Relaxed structures: Im-3m V(110) on Pnma NiSi(111)

6 cells of V(110) on 1 of NiSi(111), with [001] along [1-10]; the film is strained by +3.5% and −2.5% in the plane and −0.1% along its normal. The learned potential PET-MAD placed the film on the substrate, for up to three pairs of terminations. DFT then relaxed up to 6 Å on each side of the interface, with the rest of the substrate held and the rest of the film rigid, and the same atoms of each slab alone.

The interface (20 Ni, 20 Si and 36 V atoms), relaxed in r2SCAN+rVV10:
76
Lattice="6.0976 0 0 -1.8169 6.2264 0 0 0 38.4" pbc="T T F"
Ni 1.601 3.507 7.5
Ni 2.669 1.095 7.896
Si 4.823 1.474 8.26
Si 3.239 4.412 8.614
Si 0.762 5.252 8.56
Ni -1.395 6.112 8.628
Ni -0.702 3.598 8.916
Si 1.026 2.068 9.052
Ni 3.312 2.448 9.853
Ni 2.393 6.184 9.981
Si 0.337 0.284 10.818
Ni 0.26 5.004 10.957
Si 2.504 4.221 11.146
Si 4.96 3.248 11.153
Ni 1.095 2.46 11.326
Si 2.808 0.916 11.516
Ni 5.029 1.246 12.272
Ni 4.19 4.987 12.54
Si 0.335 5.287 13.245
Ni 2.044 3.76 13.457
Si 0.635 1.997 13.6
Si 4.292 3 13.659
Ni 2.884 1.237 13.802
Si 2.765 5.929 14.026
Ni 0.73 0.003 14.73
Ni -0.109 3.744 14.981
Si 2.184 4.029 15.713
Ni 3.905 2.522 16.043
Si 2.439 0.788 16.066
Si 0.006 1.739 16.154
Ni 2.859 6.204 16.319
Si 4.589 4.69 16.491
Ni 0.74 5.01 17.147
Ni 1.738 2.524 17.445
Ni 5.519 1.319 18.433
Si 3.799 2.914 18.499
Si 1.938 0.623 18.619
Si 2.369 5.623 18.646
Ni -1.379 5.122 18.698
Si 0.256 3.47 18.764
V 2.073 3.135 20.45
V 3.67 1.085 20.527
V 0.49 5.253 20.594
V 0.612 1.088 20.663
V 5.057 3.12 20.712
V 3.464 5.188 20.784
V 2.151 1.09 22.675
V 5.202 1.076 22.7
V 0.556 3.15 22.694
V 3.566 3.127 22.686
V -1.06 5.233 22.722
V 1.943 5.222 22.695
V 0.64 1.067 24.803
V 3.675 1.088 24.802
V 2.056 3.136 24.8
V 5.113 3.139 24.805
V 0.439 5.206 24.8
V 3.485 5.231 24.81
V 2.155 1.063 26.883
V 5.204 1.063 26.883
V 0.533 3.139 26.883
V 3.582 3.139 26.883
V -1.089 5.214 26.883
V 1.96 5.214 26.883
V 0.626 1.061 29.014
V 3.675 1.061 29.014
V 2.053 3.136 29.014
V 5.102 3.136 29.014
V 0.431 5.212 29.014
V 3.48 5.212 29.014
V 2.144 1.058 30.971
V 5.193 1.058 30.971
V 0.522 3.133 30.971
V 3.571 3.133 30.971
V -1.099 5.208 30.971
V 1.949 5.208 30.971

The slab of Pnma NiSi(111) alone (20 Ni and 20 Si atoms), relaxed in r2SCAN+rVV10:
40
Lattice="6.0976 0 0 -1.8169 6.2264 0 0 0 25.6" pbc="T T F"
Ni 1.601 3.507 7.141
Ni 2.669 1.095 7.537
Si 4.823 1.474 7.901
Si 0.762 5.252 8.201
Si 3.239 4.412 8.255
Ni -1.395 6.112 8.269
Ni -0.702 3.598 8.556
Si 1.026 2.068 8.692
Ni 3.312 2.448 9.493
Ni 2.393 6.184 9.621
Si 0.337 0.284 10.458
Ni 0.26 5.004 10.597
Si 4.96 3.248 10.793
Si 2.504 4.221 10.786
Ni 1.095 2.46 10.966
Si 2.808 0.916 11.156
Ni 5.029 1.246 11.912
Ni 4.19 4.987 12.18
Si 0.335 5.287 12.886
Ni 2.044 3.76 13.097
Si 0.635 1.997 13.24
Si 4.292 3 13.3
Ni 2.884 1.237 13.443
Si 2.77 5.929 13.663
Ni 0.745 0.018 14.384
Ni -0.1 3.767 14.617
Si 2.136 4.061 15.411
Ni 3.839 2.533 15.57
Si 2.421 0.791 15.768
Si -0.003 1.792 15.801
Ni 4.687 0.018 15.919
Si 4.576 4.691 16.115
Ni 0.732 5.03 16.871
Ni 1.697 2.547 17.19
Ni 5.682 1.402 18.017
Si 3.83 2.879 17.953
Si 1.819 0.541 18.326
Ni 4.516 5.138 18.276
Si 2.379 5.995 18.274
Si 0.022 3.548 18.524

The strained slab of Im-3m V(110) alone (36 V atoms), relaxed in r2SCAN+rVV10:
36
Lattice="6.0976 0 0 -1.8169 6.2264 0 0 0 24" pbc="T T F"
V 0.633 1.037 6.889
V 3.682 1.037 6.889
V 2.06 3.112 6.889
V 5.109 3.112 6.889
V 0.438 5.188 6.889
V 3.487 5.188 6.889
V 2.16 1.038 8.855
V 5.209 1.038 8.855
V 0.538 3.113 8.855
V 3.587 3.113 8.855
V -1.083 5.189 8.855
V 1.965 5.189 8.855
V 0.638 1.04 10.974
V 3.687 1.04 10.974
V 2.065 3.116 10.974
V 5.114 3.116 10.974
V 0.443 5.191 10.974
V 3.492 5.191 10.974
V 2.162 1.041 13.039
V 5.211 1.041 13.039
V 0.54 3.116 13.039
V 3.589 3.116 13.039
V -1.082 5.192 13.039
V 1.967 5.192 13.039
V 0.633 1.038 15.17
V 3.682 1.038 15.17
V 2.06 3.113 15.17
V 5.109 3.113 15.17
V 0.438 5.189 15.17
V 3.487 5.189 15.17
V 2.151 1.035 17.127
V 5.2 1.035 17.127
V 0.53 3.11 17.127
V 3.578 3.11 17.127
V -1.092 5.186 17.127
V 1.956 5.186 17.127

The interface (20 Ni, 20 Si and 36 V atoms), relaxed in r2SCAN+rVV10:
76
Lattice="6.0976 0 0 -1.8169 6.2264 0 0 0 38.4" pbc="T T F"
Ni 2.74 0.942 7.629
Si 4.907 1.406 7.919
Si 0.888 5.046 8.105
Si 3.219 4.424 8.248
Ni -1.302 6.068 8.238
Ni -0.696 3.553 8.5
Si 1.106 2.139 8.575
Ni 3.313 2.45 9.437
Ni 2.422 6.186 9.646
Si 0.356 0.308 10.397
Ni 0.259 5 10.543
Si 4.959 3.247 10.755
Si 2.502 4.207 10.759
Ni 1.093 2.459 10.927
Si 2.802 0.918 11.117
Ni 5.034 1.245 11.871
Ni 4.192 4.991 12.134
Si 0.335 5.287 12.842
Ni 2.044 3.76 13.053
Si 0.635 1.997 13.196
Si 4.292 3 13.256
Ni 2.884 1.237 13.399
Si 2.776 5.936 13.61
Ni -1.086 6.225 14.325
Ni -0.104 3.757 14.607
Si 2.147 4.089 15.334
Ni 3.847 2.533 15.537
Si 2.416 0.757 15.695
Si -0.016 1.744 15.695
Ni 4.66 0.014 15.91
Si 4.596 4.723 16.121
Ni 0.744 5.016 16.884
Ni 1.656 2.526 16.982
Si 3.928 2.785 17.824
Ni 5.619 1.367 17.98
Si 1.767 0.65 18.291
Si 2.285 6.022 18.306
Ni -1.464 5.088 18.382
Si 0.268 3.457 18.608
Ni 2.454 3.908 18.876
V 3.344 1.278 20.251
V 0.325 1.146 20.39
V 4.721 3.294 20.428
V 0.225 5.378 20.421
V 3.218 5.444 20.59
V 1.586 3.174 20.842
V 4.897 1.213 22.519
V 1.864 1.184 22.565
V 0.155 3.287 22.645
V 3.321 3.312 22.581
V -1.367 5.399 22.57
V 1.658 5.402 22.554
V 0.338 1.222 24.686
V 3.385 1.232 24.664
V 1.768 3.296 24.721
V 4.817 3.292 24.655
V 0.144 5.408 24.668
V 3.182 5.396 24.681
V 1.858 1.228 26.762
V 4.907 1.228 26.762
V 0.236 3.304 26.762
V 3.285 3.304 26.762
V -1.386 5.379 26.762
V 1.663 5.379 26.762
V 0.328 1.226 28.892
V 3.377 1.226 28.892
V 1.755 3.301 28.892
V 4.804 3.301 28.892
V 0.133 5.377 28.892
V 3.182 5.377 28.892
V 1.847 1.222 30.849
V 4.896 1.222 30.849
V 0.225 3.298 30.849
V 3.274 3.298 30.849
V -1.397 5.373 30.849
V 1.652 5.373 30.849

The slab of Pnma NiSi(111) alone (20 Ni and 20 Si atoms), relaxed in r2SCAN+rVV10:
40
Lattice="6.0976 0 0 -1.8169 6.2264 0 0 0 25.6" pbc="T T F"
Ni 2.74 0.942 7.205
Si 4.907 1.406 7.494
Si 0.888 5.046 7.681
Si 3.219 4.424 7.823
Ni -1.302 6.068 7.814
Ni -0.696 3.553 8.076
Si 1.106 2.139 8.15
Ni 3.313 2.45 9.012
Ni 2.422 6.186 9.222
Si 0.356 0.308 9.973
Ni 0.259 5 10.119
Si 4.959 3.247 10.331
Si 2.502 4.207 10.335
Ni 1.093 2.459 10.503
Si 2.802 0.918 10.693
Ni 5.034 1.245 11.447
Ni 4.192 4.991 11.71
Si 0.335 5.287 12.417
Ni 2.044 3.76 12.629
Si 0.635 1.997 12.772
Si 4.292 3 12.831
Ni 2.884 1.237 12.974
Si 2.776 5.936 13.185
Ni 0.745 0.016 13.901
Ni -0.101 3.762 14.155
Si 2.137 4.085 14.927
Ni 3.841 2.543 15.123
Si 2.431 0.785 15.282
Si -0.015 1.773 15.301
Ni 4.682 0.011 15.482
Si 4.591 4.711 15.638
Ni 0.715 5.038 16.426
Ni 1.654 2.546 16.627
Ni 5.664 1.448 17.539
Si 3.86 2.876 17.487
Si 1.738 0.579 17.824
Ni 4.457 5.156 17.791
Si 2.289 6.163 17.907
Si 0.041 3.578 18.173
Ni 2.206 4.05 18.453

The interface (20 Ni, 20 Si and 36 V atoms), relaxed in r2SCAN+rVV10:
76
Lattice="6.0976 0 0 -1.8169 6.2264 0 0 0 38.4" pbc="T T F"
Si 3.081 2.707 7.69
Si 0.781 0.235 7.871
Ni 4.714 1.145 7.882
Si 1.303 5.717 7.859
Ni 3.524 4.868 8.132
Si -0.727 3.432 8.261
Ni 1.428 3.71 8.998
Ni 2.387 1.225 9.319
Si 4.646 1.576 10.063
Ni 0.241 0.023 10.231
Si 3.125 4.47 10.378
Si 0.68 5.456 10.413
Ni -0.721 3.718 10.629
Si 0.983 2.192 10.776
Ni 3.217 2.489 11.549
Ni 4.185 0.007 11.783
Si 0.335 0.31 12.511
Ni 0.227 5.009 12.722
Si 4.916 3.246 12.865
Si 2.475 4.249 12.925
Ni 1.067 2.486 13.068
Si 2.776 0.959 13.279
Ni 5.011 1.257 13.98
Ni 4.179 5.007 14.269
Si 0.322 5.336 15.022
Ni 2.027 3.788 15.161
Si 0.629 1.983 15.346
Si 4.257 3.001 15.391
Ni 2.847 1.258 15.565
Si 2.805 6.011 15.777
Ni 0.76 0.009 16.606
Ni -0.149 3.768 16.675
Si 2.143 4.217 17.379
Si -0.254 1.735 17.723
Ni 3.719 2.623 17.671
Ni 4.584 0.049 18.13
Si 2.249 1.116 18.238
Si 4.578 4.616 18.371
Ni 0.581 5.243 18.587
Ni 1.062 2.954 18.858
V 0.307 0.222 20.233
V 4.723 2.211 20.203
V 3.019 4.352 20.241
V 3.377 0.162 20.472
V -0.102 4.252 20.643
V 1.837 2.155 20.767
V 1.791 0.134 22.529
V 4.882 0.174 22.467
V 0.14 2.219 22.512
V 1.626 4.354 22.504
V 4.592 4.351 22.514
V 3.301 2.24 22.555
V 0.27 0.195 24.605
V 3.329 0.157 24.621
V 1.701 2.248 24.631
V 4.744 2.244 24.595
V 0.076 4.35 24.63
V 3.141 4.327 24.584
V 1.793 0.17 26.698
V 4.841 0.17 26.698
V 0.171 2.245 26.698
V 3.219 2.245 26.698
V 1.598 4.321 26.698
V 4.646 4.321 26.698
V 0.263 0.167 28.829
V 3.312 0.167 28.829
V 1.69 2.243 28.829
V 4.739 2.243 28.829
V 0.068 4.318 28.829
V 3.117 4.318 28.829
V 1.782 0.164 30.786
V 4.831 0.164 30.786
V 0.16 2.239 30.786
V 3.209 2.239 30.786
V 1.587 4.315 30.786
V 4.636 4.315 30.786

The slab of Pnma NiSi(111) alone (20 Ni and 20 Si atoms), relaxed in r2SCAN+rVV10:
40
Lattice="6.0976 0 0 -1.8169 6.2264 0 0 0 25.6" pbc="T T F"
Si 3.081 2.707 7.134
Si 0.781 0.235 7.314
Ni 4.714 1.145 7.326
Si 1.303 5.717 7.303
Ni 3.524 4.868 7.575
Si -0.727 3.432 7.705
Ni 1.428 3.71 8.442
Ni 2.387 1.225 8.763
Si 4.646 1.576 9.507
Ni 0.241 0.023 9.675
Si 3.125 4.47 9.821
Si 0.68 5.456 9.857
Ni -0.721 3.718 10.073
Si 0.983 2.192 10.219
Ni 3.217 2.489 10.992
Ni 4.185 0.007 11.227
Si 0.335 0.31 11.954
Ni 0.227 5.009 12.166
Si 4.916 3.246 12.309
Si 2.475 4.249 12.368
Ni 1.067 2.486 12.511
Si 2.776 0.959 12.723
Ni 5.024 1.268 13.433
Ni 4.183 5.008 13.695
Si 0.307 5.335 14.468
Ni 2.014 3.785 14.641
Si 0.607 2.022 14.838
Si 4.253 3.013 14.844
Ni 2.857 1.243 15.028
Si 2.793 5.977 15.158
Ni 0.737 0.065 16.024
Ni -0.175 3.793 16.148
Si 2.123 4.192 16.901
Ni 3.838 2.641 17.074
Ni 4.538 0.131 17.335
Si -0.118 1.842 17.418
Si 2.384 0.981 17.454
Si 4.394 4.753 17.767
Ni 0.471 5.12 18.081
Ni 1.559 2.769 18.45
